Relaxed structures: Zr2TaNb5S12

In Zr2TaNb5S12, a fraction x of the Zr atoms was replaced by Hf. Every composition used one cell of 20 atoms with 2 of these sites, and the atoms and the lattice relaxed.

Zr2TaNb5S12 (P1), relaxed in TM (VASP):
20
Lattice="4.5912 2.6475 5.6954 -4.5885 2.6484 5.6923 0.0021 -5.2958 5.6937" pbc="T T T"
Zr 0.006 -0.006 4.229
S 0.729 -1.951 5.701
S -2.041 0.36 5.704
S 1.316 1.608 5.707
Nb -1.139 -1.323 7.313
Nb 1.716 -0.328 7.317
Ta -0.567 1.635 7.325
S -0.671 -3.348 8.509
S 3.237 1.092 8.51
S -2.556 2.26 8.498
S 2.566 -2.256 8.574
S -3.235 -1.091 8.574
S 0.667 3.346 8.565
Nb 0.578 -1.651 9.769
Nb -1.714 0.324 9.767
Nb 1.139 1.321 9.764
S -1.317 -1.613 11.387
S 2.054 -0.343 11.378
S -0.725 1.952 11.378
Zr 0.005 0.01 12.844

Zr2TaNb5S12 (P1), relaxed in LC-ωPBE (our DFT code):
20
Lattice="4.6387 2.6725 5.6669 -4.6332 2.6735 5.6615 0.0036 -5.3466 5.6644" pbc="T T T"
Zr 0.004 -0.007 4.134
S 0.739 -1.885 5.657
S -1.989 0.322 5.663
S 1.26 1.582 5.662
Nb -1.101 -1.316 7.3
Nb 1.694 -0.304 7.303
Ta -0.577 1.603 7.306
S -2.604 2.176 8.442
S -0.571 -3.348 8.452
S 2.617 -2.173 8.544
S -3.185 -1.174 8.542
S 3.19 1.179 8.45
S 0.574 3.346 8.533
Nb 0.591 -1.618 9.696
Nb -1.685 0.294 9.695
Nb 1.107 1.31 9.693
S -1.256 -1.587 11.34
S 2.006 -0.305 11.332
S -0.731 1.887 11.33
Zr 0.01 0.013 12.851

HfZrTaNb5S12 (P1), relaxed in PBEsol (our DFT code):
20
Lattice="4.5617 2.631 5.6612 -4.5598 2.6316 5.6589 0.0015 -5.2622 5.6597" pbc="T T T"
Hf 0.005 -0.005 4.198
S 0.731 -1.922 5.655
S -2.02 0.342 5.657
S 1.291 1.596 5.66
Nb -1.135 -1.337 7.26
Nb 1.725 -0.316 7.263
Ta -0.581 1.637 7.273
S -0.659 -3.338 8.466
S 2.548 -2.242 8.519
S -3.215 -1.084 8.521
S 3.222 1.097 8.468
S -2.556 2.245 8.457
S 0.663 3.326 8.513
Nb 0.586 -1.645 9.722
Nb -1.716 0.315 9.723
Nb 1.131 1.327 9.719
S -1.306 -1.611 11.32
S 2.046 -0.334 11.312
S -0.73 1.941 11.312
Zr 0.005 0.01 12.778

HfZrTaNb5S12 (P1), relaxed in r2SCAN (our DFT code):
20
Lattice="4.6575 2.6838 5.7199 -4.6527 2.6853 5.7149 0.0037 -5.3696 5.7175" pbc="T T T"
Hf 0.007 -0.005 4.187
S 0.741 -1.894 5.7
S -1.996 0.326 5.706
S 1.263 1.59 5.709
Nb -1.126 -1.347 7.353
Nb 1.734 -0.306 7.357
Ta -0.592 1.637 7.365
S -0.593 -3.386 8.535
S 3.235 1.177 8.539
S -2.623 2.213 8.525
S 2.623 -2.21 8.624
S -3.221 -1.163 8.623
S 0.6 3.368 8.611
Nb 0.599 -1.651 9.804
Nb -1.721 0.306 9.802
Nb 1.129 1.336 9.799
S -1.277 -1.606 11.447
S 2.03 -0.313 11.438
S -0.735 1.914 11.437
Zr 0.007 0.011 12.962

HfZrTaNb5S12 (P1), relaxed in TM (VASP):
20
Lattice="4.5857 2.6442 5.6849 -4.5826 2.6448 5.6817 0.0021 -5.2896 5.6835" pbc="T T T"
Hf 0.005 -0.005 4.229
S 0.723 -1.931 5.677
S -2.023 0.354 5.68
S 1.303 1.594 5.684
Nb -1.137 -1.329 7.305
Nb 1.721 -0.324 7.308
Ta -0.573 1.637 7.317
S -0.661 -3.361 8.5
S 3.244 1.107 8.502
S -2.571 2.257 8.491
S 0.667 3.342 8.549
S 2.563 -2.254 8.557
S -3.232 -1.09 8.558
Nb -1.71 0.324 9.75
Nb 1.138 1.318 9.746
Nb 0.577 -1.649 9.751
S -1.322 -1.613 11.367
S 2.057 -0.348 11.358
S -0.721 1.956 11.357
Zr 0.006 0.01 12.816

HfZrTaNb5S12 (P1), relaxed in LC-ωPBE (our DFT code):
20
Lattice="4.6348 2.67 5.662 -4.6289 2.6708 5.6565 0.0036 -5.342 5.6597" pbc="T T T"
Hf 0.004 -0.007 4.138
S 0.737 -1.879 5.645
S 1.256 1.577 5.65
S -1.983 0.318 5.651
Nb -1.1 -1.32 7.296
Nb 1.698 -0.302 7.298
Ta -0.581 1.604 7.301
S -0.564 -3.352 8.448
S 3.191 1.186 8.448
S -2.61 2.172 8.438
S 2.615 -2.172 8.537
S -3.182 -1.173 8.534
S 0.574 3.344 8.525
Nb 0.59 -1.617 9.688
Nb -1.684 0.294 9.687
Nb 1.106 1.308 9.684
S -1.257 -1.588 11.332
S 2.007 -0.306 11.323
S -0.73 1.889 11.321
Zr 0.009 0.012 12.838

Hf2TaNb5S12 (P1), relaxed in PBEsol (our DFT code):
20
Lattice="4.5607 2.6301 5.652 -4.5586 2.6309 5.6496 0.0017 -5.2606 5.6505" pbc="T T T"
Hf 0.005 -0.005 4.193
S 0.729 -1.924 5.645
S -2.021 0.345 5.647
S 1.295 1.596 5.651
Nb -1.132 -1.334 7.25
Nb 1.721 -0.315 7.253
Ta -0.581 1.633 7.262
S -2.557 2.243 8.444
S -0.657 -3.337 8.453
S 2.563 -2.238 8.499
S -3.219 -1.098 8.501
S 3.22 1.099 8.454
S 0.653 3.337 8.494
Nb 0.592 -1.648 9.702
Nb -1.72 0.311 9.702
Nb 1.131 1.333 9.699
S -1.295 -1.6 11.312
S 2.032 -0.329 11.304
S -0.726 1.926 11.304
Hf 0.005 0.01 12.752

Hf2TaNb5S12 (P1), relaxed in r2SCAN (our DFT code):
20
Lattice="4.6525 2.6805 5.7107 -4.6479 2.6821 5.7058 0.0037 -5.364 5.7087" pbc="T T T"
Hf 0.007 -0.005 4.184
S 0.738 -1.898 5.69
S -1.998 0.33 5.696
S 1.268 1.589 5.7
Nb -1.125 -1.344 7.342
Nb 1.731 -0.308 7.346
Ta -0.591 1.635 7.353
S -0.592 -3.384 8.523
S 3.232 1.175 8.526
S -2.621 2.212 8.513
S 2.636 -2.209 8.604
S -3.226 -1.176 8.602
S 0.592 3.378 8.592
Nb 0.605 -1.654 9.784
Nb -1.725 0.302 9.782
Nb 1.128 1.341 9.78
S -1.267 -1.595 11.44
S 2.016 -0.31 11.431
S -0.731 1.899 11.431
Hf 0.007 0.009 12.932

Hf2TaNb5S12 (P1), relaxed in LC-ωPBE (our DFT code):
20
Lattice="4.631 2.6674 5.6567 -4.6255 2.6689 5.6512 0.004 -5.3379 5.6546" pbc="T T T"
Hf 0.004 -0.007 4.136
S 0.736 -1.881 5.639
S -1.984 0.32 5.645
S 1.258 1.578 5.644
Nb -1.1 -1.319 7.289
Nb 1.697 -0.303 7.291
Ta -0.58 1.603 7.294
S -0.564 -3.351 8.441
S 3.189 1.184 8.44
S -2.609 2.171 8.431
S 2.622 -2.169 8.525
S -3.184 -1.18 8.521
S 0.568 3.349 8.514
Nb 0.594 -1.62 9.678
Nb -1.688 0.292 9.677
Nb 1.106 1.311 9.674
S -1.253 -1.583 11.328
S 2.001 -0.305 11.32
S -0.728 1.882 11.318
Hf 0.009 0.01 12.82
